Relaxed structures from a DFT study of NiH(tmeda)Cl adsorbed on Ni(111)

They can include metastable forms and reference structures, such as a clean host or a free molecule. Learned potentials proposed many of the starting structures, and made any amorphous part.

A slab (C6ClH17N2Ni101, net moment 64.3 μB), relaxed in rev-vdW-DF2 with the first 50 atoms held:
127
Lattice="12.3637 0 0 -6.1818 10.7072 0 0 0 25" pbc="T T F"
Ni 0 0 6
Ni 2.473 0 6
Ni 4.946 0 6
Ni 7.418 0 6
Ni 9.891 0 6
Ni -1.236 2.141 6
Ni 1.236 2.141 6
Ni 3.709 2.141 6
Ni 6.182 2.141 6
Ni 8.655 2.141 6
Ni -2.473 4.283 6
Ni 0 4.283 6
Ni 2.473 4.283 6
Ni 4.946 4.283 6
Ni 7.418 4.283 6
Ni -3.709 6.424 6
Ni -1.236 6.424 6
Ni 1.236 6.424 6
Ni 3.709 6.424 6
Ni 6.182 6.424 6
Ni -4.946 8.566 6
Ni -2.473 8.566 6
Ni 0 8.566 6
Ni 2.473 8.566 6
Ni 4.946 8.566 6
Ni 0 1.428 8.019
Ni 2.473 1.428 8.019
Ni 4.946 1.428 8.019
Ni 7.418 1.428 8.019
Ni 9.891 1.428 8.019
Ni -1.236 3.569 8.019
Ni 1.236 3.569 8.019
Ni 3.709 3.569 8.019
Ni 6.182 3.569 8.019
Ni 8.655 3.569 8.019
Ni -2.473 5.71 8.019
Ni 0 5.71 8.019
Ni 2.473 5.71 8.019
Ni 4.946 5.71 8.019
Ni 7.418 5.71 8.019
Ni -3.709 7.852 8.019
Ni -1.236 7.852 8.019
Ni 1.236 7.852 8.019
Ni 3.709 7.852 8.019
Ni 6.182 7.852 8.019
Ni -4.946 9.993 8.019
Ni -2.473 9.993 8.019
Ni 0 9.993 8.019
Ni 2.473 9.993 8.019
Ni 4.946 9.993 8.019
Ni 1.239 0.714 10.035
Ni 3.711 0.713 10.03
Ni 6.183 0.715 10.028
Ni 8.652 0.714 10.03
Ni 11.128 0.714 10.031
Ni 0.001 2.856 10.035
Ni 2.474 2.86 10.036
Ni 4.947 2.855 10.025
Ni 9.89 2.855 10.031
Ni -1.235 5 10.031
Ni 1.241 4.997 10.034
Ni 3.708 4.997 10.026
Ni 6.183 4.996 10.042
Ni 8.65 5.001 10.044
Ni 0.002 7.14 10.03
Ni 2.479 7.135 10.034
Ni 7.419 7.133 10.041
Ni -3.707 9.279 10.03
Ni -1.235 9.278 10.031
Ni 1.236 9.279 10.028
Ni 3.71 9.28 10.025
Ni 6.181 9.278 10.029
Ni 7.419 2.875 10.058
Ni -2.486 7.13 10.057
Ni 4.95 7.129 10.053
Ni -0.005 0.01 12.036
Ni 2.471 0.008 12.038
Ni 4.944 -0.001 12.034
Ni 7.415 -0.001 12.033
Ni 9.888 0.005 12.03
Ni -1.234 2.137 12.035
Ni 1.232 2.143 12.034
Ni 3.701 2.123 12.02
Ni 6.169 2.123 12.018
Ni 8.661 2.122 12.03
Ni -2.441 4.267 12.013
Ni 0.004 4.283 12.033
Ni 4.924 4.254 12.041
Ni -1.22 6.431 12.031
Ni 1.221 6.436 12.026
Ni -4.946 8.608 12.014
Ni -2.465 8.586 12.032
Ni -0.001 8.574 12.033
Ni 2.464 8.576 12.014
Ni 4.934 8.592 12.025
Ni 7.417 4.239 12.087
Ni 2.454 4.281 12.06
Ni 3.688 6.44 12.077
Ni -3.673 6.456 12.085
Ni 6.151 6.475 12.057
H 3.668 5.06 13.153
Cl 7.561 5.617 13.931
Ni 4.99 5.575 14.028
H 3.745 8.568 14.436
H 5.662 2.438 14.541
H 3.376 2.919 14.69
H 6.102 8.369 14.83
H 2.615 7.334 15.044
C 3.51 7.918 15.293
H 6.875 3.417 15.407
C 5.855 3.018 15.457
N 4.879 4.125 15.547
N 4.651 7.011 15.549
C 3.521 3.536 15.588
H 2.752 4.317 15.58
C 5.86 7.839 15.762
H 6.716 7.209 16.032
H 3.314 8.55 16.181
H 5.759 2.349 16.334
H 3.403 2.904 16.49
H 5.678 8.577 16.567
C 5.157 4.919 16.767
H 6.236 5.137 16.777
H 3.28 5.978 16.757
C 4.355 6.205 16.761
H 4.926 4.329 17.676
H 4.56 6.793 17.676

A slab (C6ClH17N2Ni101, net moment 64.4 μB), relaxed in rev-vdW-DF2 with the first 50 atoms held:
127
Lattice="12.3637 0 0 -6.1818 10.7072 0 0 0 25" pbc="T T F"
Ni 0 0 6
Ni 2.473 0 6
Ni 4.946 0 6
Ni 7.418 0 6
Ni 9.891 0 6
Ni -1.236 2.141 6
Ni 1.236 2.141 6
Ni 3.709 2.141 6
Ni 6.182 2.141 6
Ni 8.655 2.141 6
Ni -2.473 4.283 6
Ni 0 4.283 6
Ni 2.473 4.283 6
Ni 4.946 4.283 6
Ni 7.418 4.283 6
Ni -3.709 6.424 6
Ni -1.236 6.424 6
Ni 1.236 6.424 6
Ni 3.709 6.424 6
Ni 6.182 6.424 6
Ni -4.946 8.566 6
Ni -2.473 8.566 6
Ni 0 8.566 6
Ni 2.473 8.566 6
Ni 4.946 8.566 6
Ni 0 1.428 8.019
Ni 2.473 1.428 8.019
Ni 4.946 1.428 8.019
Ni 7.418 1.428 8.019
Ni 9.891 1.428 8.019
Ni -1.236 3.569 8.019
Ni 1.236 3.569 8.019
Ni 3.709 3.569 8.019
Ni 6.182 3.569 8.019
Ni 8.655 3.569 8.019
Ni -2.473 5.71 8.019
Ni 0 5.71 8.019
Ni 2.473 5.71 8.019
Ni 4.946 5.71 8.019
Ni 7.418 5.71 8.019
Ni -3.709 7.852 8.019
Ni -1.236 7.852 8.019
Ni 1.236 7.852 8.019
Ni 3.709 7.852 8.019
Ni 6.182 7.852 8.019
Ni -4.946 9.993 8.019
Ni -2.473 9.993 8.019
Ni 0 9.993 8.019
Ni 2.473 9.993 8.019
Ni 4.946 9.993 8.019
Ni 1.236 0.712 10.034
Ni 3.71 0.712 10.032
Ni 6.183 0.712 10.027
Ni 8.654 0.719 10.037
Ni 11.126 0.714 10.033
Ni -0.004 2.852 10.033
Ni 2.472 2.855 10.033
Ni 4.949 2.853 10.028
Ni 9.892 2.854 10.026
Ni -1.236 4.998 10.024
Ni 1.237 4.998 10.028
Ni 3.71 4.998 10.027
Ni 6.187 4.998 10.039
Ni 8.656 4.997 10.043
Ni -0.001 7.138 10.03
Ni 2.474 7.139 10.03
Ni 7.418 7.131 10.044
Ni -3.707 9.277 10.033
Ni -1.235 9.276 10.031
Ni 1.237 9.279 10.03
Ni 3.707 9.279 10.03
Ni 6.18 9.277 10.031
Ni 7.425 2.866 10.056
Ni -2.489 7.128 10.061
Ni 4.959 7.13 10.056
Ni -0.004 0.006 12.033
Ni 2.473 0.007 12.036
Ni 1.235 2.14 12.03
Ni 3.699 2.136 12.032
Ni 6.164 2.119 12.025
Ni -2.437 4.283 12.039
Ni 0.018 4.291 12.013
Ni 2.464 4.282 12.034
Ni 4.906 4.266 12.007
Ni -1.217 6.429 12.024
Ni 1.235 6.429 12.034
Ni 3.684 6.425 12.029
Ni -4.949 8.604 12.016
Ni -2.462 8.585 12.034
Ni 0 8.568 12.035
Ni 2.463 8.565 12.034
Ni 4.929 8.581 12.03
Ni -1.241 10.706 12.034
Ni 1.228 10.699 12.022
Ni 3.703 10.691 12.027
Ni 8.648 2.116 12.081
Ni 11.135 2.126 12.051
Ni 7.389 4.236 12.065
Ni 6.133 6.445 12.079
Ni -3.671 6.451 12.092
H 9.87 2.805 13.142
Cl 7.407 5.84 13.926
Ni 8.768 3.682 14.03
H 5.775 2.477 14.501
H -0.431 4.335 14.477
H 7.448 0.851 14.616
H -1.932 6.151 14.899
H -0.801 2.69 15.052
C -0.835 3.755 15.32
C 6.151 2.95 15.421
H 5.919 4.022 15.38
H 8.959 1.092 15.506
C 7.882 1.294 15.524
N 7.612 2.751 15.514
N -2.231 4.171 15.576
C -2.235 5.632 15.82
H -3.239 5.975 16.094
H -0.208 3.938 16.214
H 5.643 2.492 16.293
H 7.426 0.823 16.417
H -1.526 5.882 16.632
H 10.035 2.424 16.735
C 8.108 3.392 16.755
C 9.622 3.442 16.764
H 7.688 4.409 16.789
H 7.738 2.848 17.648
H 9.988 3.916 17.696

A slab (C6ClH17N2Ni101, net moment 64.2 μB), relaxed in rev-vdW-DF2 with the first 50 atoms held:
127
Lattice="12.3637 0 0 -6.1818 10.7072 0 0 0 25" pbc="T T F"
Ni 0 0 6
Ni 2.473 0 6
Ni 4.946 0 6
Ni 7.418 0 6
Ni 9.891 0 6
Ni -1.236 2.141 6
Ni 1.236 2.141 6
Ni 3.709 2.141 6
Ni 6.182 2.141 6
Ni 8.655 2.141 6
Ni -2.473 4.283 6
Ni 0 4.283 6
Ni 2.473 4.283 6
Ni 4.946 4.283 6
Ni 7.418 4.283 6
Ni -3.709 6.424 6
Ni -1.236 6.424 6
Ni 1.236 6.424 6
Ni 3.709 6.424 6
Ni 6.182 6.424 6
Ni -4.946 8.566 6
Ni -2.473 8.566 6
Ni 0 8.566 6
Ni 2.473 8.566 6
Ni 4.946 8.566 6
Ni 0 1.428 8.019
Ni 2.473 1.428 8.019
Ni 4.946 1.428 8.019
Ni 7.418 1.428 8.019
Ni 9.891 1.428 8.019
Ni -1.236 3.569 8.019
Ni 1.236 3.569 8.019
Ni 3.709 3.569 8.019
Ni 6.182 3.569 8.019
Ni 8.655 3.569 8.019
Ni -2.473 5.71 8.019
Ni 0 5.71 8.019
Ni 2.473 5.71 8.019
Ni 4.946 5.71 8.019
Ni 7.418 5.71 8.019
Ni -3.709 7.852 8.019
Ni -1.236 7.852 8.019
Ni 1.236 7.852 8.019
Ni 3.709 7.852 8.019
Ni 6.182 7.852 8.019
Ni -4.946 9.993 8.019
Ni -2.473 9.993 8.019
Ni 0 9.993 8.019
Ni 2.473 9.993 8.019
Ni 4.946 9.993 8.019
Ni 1.238 0.713 10.022
Ni 3.708 0.716 10.025
Ni 6.182 0.714 10.031
Ni 8.656 0.714 10.033
Ni 11.129 0.719 10.037
Ni 9.898 2.85 10.04
Ni 0.001 2.855 10.025
Ni 4.944 2.856 10.029
Ni 7.42 2.856 10.035
Ni -1.235 4.997 10.024
Ni 3.702 4.997 10.047
Ni 6.182 4.998 10.03
Ni 8.658 4.996 10.032
Ni -2.472 7.138 10.026
Ni 2.475 7.133 10.04
Ni 7.417 7.139 10.027
Ni -3.709 9.278 10.026
Ni -1.237 9.278 10.03
Ni 1.236 9.279 10.03
Ni 3.714 9.28 10.031
Ni 6.184 9.283 10.032
Ni 2.469 2.871 10.067
Ni 1.239 4.997 10.05
Ni 0.016 7.13 10.053
Ni 4.934 7.13 10.056
Ni 4.944 0.001 12.034
Ni 7.409 0.009 12.035
Ni 9.877 0.003 12.03
Ni 3.722 2.124 12.024
Ni 6.184 2.138 12.036
Ni 8.644 2.142 12.031
Ni -0.04 4.282 12.033
Ni 4.977 4.265 12.015
Ni 7.421 4.284 12.035
Ni 9.874 4.288 12.025
Ni -1.262 6.432 12.013
Ni 6.204 6.429 12.029
Ni 8.65 6.429 12.031
Ni -4.942 8.566 12.029
Ni -2.478 8.567 12.032
Ni -0.016 8.587 12.029
Ni 2.469 8.607 12.014
Ni 4.957 8.585 12.03
Ni -3.696 10.693 12.012
Ni 6.178 10.691 12.041
Ni 1.252 2.124 12.051
Ni 11.097 2.145 12.083
Ni 2.468 4.239 12.104
Ni 1.192 6.458 12.076
Ni 3.758 6.458 12.078
H 0.037 1.484 13.084
Cl 2.51 5.762 13.859
Ni 0.101 2.922 13.997
H -1.628 5.673 14.396
H 1.765 0.191 14.555
H 3.033 2.179 14.686
H 9.556 3.668 14.684
H -0.018 5.92 15.126
H 0.158 0.069 15.314
C -1.007 5.471 15.281
C 1.173 0.471 15.439
N 1.121 1.944 15.55
N -0.873 4.007 15.463
C 2.507 2.462 15.609
C 10.13 3.429 15.591
H 10.175 2.336 15.678
H 2.512 3.557 15.676
H -1.49 5.922 16.17
H 1.641 0.033 16.341
H 3.038 2.034 16.482
H 9.617 3.854 16.476
C -0.078 3.763 16.692
H 0.795 4.431 16.655
H -0.507 1.651 16.836
C 0.366 2.317 16.768
H -0.666 4.034 17.591
H 0.98 2.148 17.674
